Relaxed structures: Fm-3m Al(100) on P4/nmm CuMnAs(001)

9 cells of Al(100) on 5 of CuMnAs(001), with [01-1] along [120]; the film is strained by +0.1% and +0.1% in the plane and +0.0% along its normal. The learned potential PET-MAD placed the film on the substrate, for up to three pairs of terminations. DFT then relaxed up to 6 Å on each side of the interface, with the rest of the substrate held and the rest of the film rigid, and the same atoms of each slab alone.

The interface (Al54As20Cu20Mn20), relaxed in r2SCAN+rVV10:
114
Lattice="3.7767 7.5535 0 -7.5535 3.7767 0 0 0 36" pbc="T T F"
As 0 0 6.577
As -3.777 3.777 6.577
As 0 3.777 6.577
As -3.777 7.553 6.577
As 0 7.553 6.577
Mn -1.888 1.888 7.052
Mn -5.665 5.665 7.052
Mn -1.888 5.665 7.052
Mn 1.888 5.665 7.052
Mn -1.888 9.442 7.052
Mn 0 0 9.061
Mn -3.777 3.777 9.061
Mn 0 3.777 9.061
Mn -3.777 7.553 9.061
Mn 0 7.553 9.061
As -1.888 1.888 9.536
As -5.665 5.665 9.536
As -1.888 5.665 9.536
As 1.888 5.665 9.536
As -1.888 9.442 9.536
Cu -3.777 1.888 11.191
Cu 0 1.888 11.191
Cu -5.665 3.777 11.191
Cu -1.888 3.777 11.191
Cu 1.888 3.777 11.191
Cu -3.777 5.665 11.191
Cu 0 5.665 11.191
Cu -1.888 7.553 11.191
Cu 1.888 7.553 11.191
Cu -3.777 9.442 11.191
As -0.001 0 12.872
As -3.777 3.779 12.852
As -0.003 3.777 12.852
As -3.775 7.554 12.852
As 0 7.552 12.852
Mn -1.892 1.89 13.299
Mn -5.665 5.668 13.299
Mn -1.889 5.666 13.308
Mn 1.887 5.663 13.3
Mn -1.886 9.441 13.299
Mn -3.808 3.776 15.345
Mn 0 3.751 15.345
Mn -3.782 7.584 15.345
Mn 0.025 7.558 15.345
Mn -0.002 0.001 15.4
As -1.888 1.86 15.774
As -5.697 5.664 15.774
As -1.892 5.668 15.792
As 1.915 5.671 15.775
As -1.895 9.473 15.775
Cu -1.962 3.74 17.373
Cu 1.883 3.781 17.45
Cu 0.035 5.601 17.374
Cu -3.819 5.741 17.374
Cu -1.822 7.594 17.376
Cu -0.005 9.443 17.45
Cu -0.053 1.903 17.58
Cu -5.654 3.827 17.583
Cu 1.87 7.505 17.584
Cu -3.73 9.426 17.587
Al -0.422 3.987 19.204
Al -3.568 4.204 19.209
Al -0.214 7.133 19.214
Al -3.351 7.34 19.218
Al -0.007 0.003 19.311
Al -2.169 1.783 19.306
Al 1.998 5.387 19.317
Al -5.778 5.94 19.303
Al -1.617 9.559 19.314
Al -1.912 5.666 21.231
Al -0.525 1.929 21.389
Al -5.654 4.289 21.389
Al 1.833 7.057 21.386
Al -3.293 9.416 21.387
Al -3.131 3.099 21.511
Al 0.652 4.459 21.514
Al -4.48 6.89 21.512
Al -0.7 8.231 21.514
Al -2.517 1.259 23.395
Al 1.228 2.498 23.395
Al -1.285 3.797 23.363
Al -3.787 5.041 23.363
Al 2.498 5.07 23.394
Al -0.041 6.301 23.365
Al -2.545 7.544 23.365
Al 3.751 7.56 23.358
Al -1.312 10.082 23.394
Al -0.655 1.894 25.344
Al -3.173 3.153 25.344
Al -5.691 4.412 25.344
Al 0.604 4.412 25.344
Al -1.914 5.671 25.344
Al -4.432 6.93 25.344
Al 1.863 6.93 25.344
Al -0.655 8.189 25.344
Al -3.173 9.448 25.344
Al 1.233 2.524 27.356
Al -1.285 3.783 27.356
Al -3.803 5.042 27.356
Al 2.492 5.042 27.356
Al -0.026 6.301 27.356
Al -2.544 7.56 27.356
Al 3.751 7.56 27.356
Al 1.233 8.819 27.356
Al -1.285 10.077 27.356
Al -0.655 1.893 29.385
Al -3.172 3.152 29.385
Al -5.69 4.411 29.385
Al 0.604 4.411 29.385
Al -1.913 5.67 29.385
Al -4.431 6.928 29.385
Al 1.863 6.928 29.385
Al -0.655 8.187 29.385
Al -3.172 9.446 29.385

The strained slab of Fm-3m Al(100) alone (Al54), relaxed in r2SCAN+rVV10:
54
Lattice="3.7767 7.5535 0 -7.5535 3.7767 0 0 0 24" pbc="T T F"
Al 1.228 2.525 7.123
Al -1.29 3.784 7.123
Al -3.807 5.043 7.123
Al 2.487 5.043 7.123
Al -0.031 6.302 7.122
Al -2.548 7.561 7.123
Al 3.746 7.561 7.122
Al 1.228 8.82 7.122
Al -1.29 10.079 7.123
Al -0.66 1.896 9.068
Al -3.178 3.155 9.068
Al -5.696 4.414 9.068
Al 0.599 4.414 9.068
Al -1.919 5.672 9.068
Al -4.437 6.931 9.068
Al 1.858 6.931 9.068
Al -0.66 8.19 9.068
Al -3.178 9.449 9.068
Al 1.228 2.525 10.978
Al -1.29 3.784 10.978
Al -3.808 5.043 10.978
Al 2.487 5.043 10.978
Al -0.031 6.302 10.978
Al -2.549 7.561 10.978
Al 3.746 7.561 10.978
Al 1.228 8.82 10.978
Al -1.29 10.079 10.978
Al -0.661 1.896 13.009
Al -3.178 3.155 13.009
Al -5.696 4.414 13.009
Al 0.598 4.414 13.009
Al -1.919 5.673 13.009
Al -4.437 6.931 13.009
Al 1.857 6.931 13.009
Al -0.661 8.19 13.009
Al -3.179 9.449 13.009
Al 1.227 2.525 15.021
Al -1.291 3.784 15.021
Al -3.808 5.043 15.021
Al 2.486 5.043 15.021
Al -0.032 6.302 15.021
Al -2.549 7.561 15.021
Al 3.745 7.561 15.021
Al 1.227 8.82 15.021
Al -1.291 10.079 15.021
Al -0.66 1.894 17.05
Al -3.178 3.153 17.05
Al -5.696 4.412 17.05
Al 0.599 4.412 17.05
Al -1.919 5.671 17.05
Al -4.437 6.93 17.05
Al 1.858 6.93 17.05
Al -0.66 8.189 17.05
Al -3.178 9.448 17.05
